Relaxed structures: TiN on InGaP2(001)

The contact is strained to fit the semiconductor's face, in one or more orientations, and the learned potential PET-MAD chose the terminations. DFT then relaxed each cell, with the semiconductor's middle held.

A periodic cell with two interfaces (Ga20In20N62P45Ti63), relaxed in r2SCAN:
210
Lattice="4.002 8.0041 0 -8.0041 4.002 0 -1.9093 1.8937 40.5206" pbc="T T T"
P -6.003 4.002 0
P -2.001 4.002 0
P 2.001 4.002 0
P -2.001 8.004 0
P 2.001 8.004 0
In -2.001 2.001 1.549
In -6.003 6.003 1.549
In -2.001 6.003 1.549
In 2.001 6.003 1.549
In -2.001 10.005 1.549
P 0 2.001 3.098
P -4.002 6.003 3.098
P 0 6.003 3.098
P -4.002 10.005 3.098
P 0 10.005 3.098
Ga -4.002 4.002 4.406
Ga 0 4.002 4.406
Ga -4.002 8.004 4.406
Ga 0 8.004 4.406
Ga -4.002 12.006 4.406
P -6.002 3.992 5.696
P -2.002 4.005 5.695
P -5.978 8.033 5.74
P -2.001 8 5.742
P 1.976 7.968 5.74
In -2.144 2.006 7.228
In -5.861 5.991 7.228
In -1.867 5.972 7.274
In -2.137 10.027 7.274
In 2.002 5.999 7.37
P 0 1.995 8.544
P -3.843 5.961 8.813
P -0.16 10.03 8.811
P 0.032 5.918 8.99
P -4.034 10.076 8.992
Ga 0.024 3.743 10.098
Ga -8.029 4.248 10.097
Ga -4.005 3.992 10.195
Ga -3.884 7.954 10.174
Ga -0.117 8.037 10.174
P -5.909 7.287 11.315
P 1.907 8.704 11.314
P -1.96 2.962 11.393
P -6.044 5.026 11.389
P -2.001 7.991 11.608
Ti -1.337 2.701 13.915
Ti -6.657 5.263 13.916
N 2.006 5.982 13.892
Ti -2.634 6.671 13.889
Ti -5.372 7.949 13.896
Ti 1.38 8.02 13.899
Ti -1.359 9.298 13.883
N 0.629 3.314 13.996
Ti -3.999 3.98 14.014
N -8.623 4.651 13.992
N -1.988 4.7 13.961
N -4.629 5.984 13.979
N -0.597 7.307 14.022
N -3.398 8.66 14.025
N 0.635 9.986 13.978
N -2.003 11.27 13.959
Ti 0.015 5.338 14.055
Ti -4.006 10.63 14.057
N -1.338 2.661 16.038
N -3.997 3.981 16.026
N -6.656 5.304 16.039
N 0.007 5.319 16.041
N -2.654 6.651 16.022
N -5.345 7.987 16.036
N 1.352 7.982 16.035
N -1.337 9.319 16.026
N -3.997 10.649 16.04
Ti -2.002 4.659 16.08
Ti -4.667 6.012 16.081
Ti -7.331 7.282 16.085
Ti -0.656 7.352 16.085
Ti -3.333 8.619 16.087
Ti -6 9.985 16.083
Ti 0.674 9.955 16.078
Ti -1.987 11.311 16.08
Ti -4.666 12.689 16.079
Ti -1.331 2.646 18.187
Ti -3.999 3.982 18.159
N -1.995 4.652 18.192
Ti -6.661 5.32 18.192
Ti 0.014 5.317 18.171
N -4.661 5.979 18.186
Ti -2.661 6.663 18.2
N -7.337 7.316 18.19
N -0.656 7.315 18.185
Ti -5.339 7.972 18.196
Ti 1.345 7.996 18.19
N -3.335 8.655 18.185
Ti -1.332 9.306 18.214
N -5.996 9.986 18.192
N 0.67 9.989 18.183
Ti -4.004 10.652 18.166
N -1.998 11.315 18.192
N -4.659 12.653 18.197
N -1.327 2.645 20.306
N -3.997 3.983 20.291
Ti -2.002 4.649 20.309
N -6.67 5.317 20.308
N 0.005 5.316 20.287
Ti -4.662 5.979 20.29
N -2.662 6.653 20.305
Ti -7.332 7.324 20.296
Ti -0.656 7.321 20.296
N -5.329 7.984 20.314
N 1.34 7.985 20.311
Ti -3.333 8.657 20.289
N -1.33 9.317 20.302
Ti -5.998 9.988 20.309
Ti 0.667 9.989 20.292
N -3.998 10.654 20.29
Ti -1.99 11.317 20.316
Ti -4.667 12.647 20.309
Ti -1.323 2.66 22.429
Ti -4 3.991 22.417
N -1.998 4.652 22.4
Ti -6.662 5.318 22.431
Ti -0.004 5.323 22.404
N -4.664 5.988 22.4
Ti -2.661 6.645 22.426
N -7.329 7.324 22.41
N -0.666 7.323 22.408
Ti -5.331 7.986 22.436
Ti 1.329 7.977 22.44
N -3.328 8.646 22.408
Ti -1.331 9.323 22.396
N -5.996 9.986 22.419
N 0.673 9.988 22.405
Ti -3.985 10.644 22.417
N -1.992 11.321 22.417
N -4.669 12.651 22.421
Ti -4.652 12.631 24.45
Ti -1.963 4.671 24.479
Ti -4.668 5.991 24.496
N -2.671 6.656 24.547
Ti -7.35 7.336 24.506
Ti -0.673 7.322 24.518
Ti -3.31 8.676 24.526
Ti -5.993 10.006 24.519
Ti 0.667 9.967 24.506
Ti -2.034 11.297 24.505
N -1.334 2.649 24.552
N -3.998 3.985 24.556
N -6.664 5.322 24.563
N 0.011 5.331 24.56
N -5.332 7.99 24.556
N 1.34 7.985 24.582
N -1.324 9.319 24.552
N -4.001 10.648 24.587
Ti -5.36 7.988 26.536
Ti -1.359 2.748 26.553
Ti -4 3.978 26.552
N -1.998 4.633 26.582
Ti -6.585 5.346 26.572
N -4.696 5.989 26.643
N -7.326 7.344 26.643
N -0.664 7.346 26.646
Ti 1.257 7.952 26.602
N -3.327 8.599 26.642
N 0.69 10.005 26.582
N -1.985 11.342 26.597
Ti -0.003 5.328 26.701
Ti -2.7 6.639 26.672
Ti -1.277 9.349 26.699
N -5.999 9.969 26.677
Ti -3.928 10.524 26.76
P -4.674 12.712 27.789
P -2.819 5.905 29.196
P -1.005 9.858 29.219
P -0.596 5.593 29.294
P -3.216 10.131 29.351
In -3.917 3.89 30.581
In -0.073 7.796 30.64
In -3.864 12.409 30.587
In -7.985 7.416 30.679
In -3.717 7.946 30.674
P -5.937 11.911 32.048
P -5.869 7.894 32.07
P -1.963 3.801 32.232
P -5.891 4.006 32.201
P -1.888 7.891 32.381
Ga -5.899 9.909 33.386
Ga -1.963 1.826 33.504
Ga -1.907 5.833 33.546
Ga -5.865 5.959 33.504
Ga -1.909 9.972 33.522
P -7.915 5.896 34.782
P -3.902 5.898 34.84
P 0.132 5.879 34.781
P -3.935 9.915 34.781
P 0.077 9.896 34.836
In -3.91 3.895 36.356
In -7.912 7.897 36.356
In -3.91 7.897 36.356
In 0.092 7.897 36.356
In -3.91 11.899 36.356
P -5.911 3.895 37.905
P -1.909 3.895 37.905
P -5.911 7.897 37.905
P -1.909 7.897 37.905
P -5.911 11.899 37.905
Ga -1.909 1.894 39.213
Ga -5.911 5.896 39.213
Ga -1.909 5.896 39.213
Ga -5.911 9.898 39.213
Ga -1.909 9.898 39.213
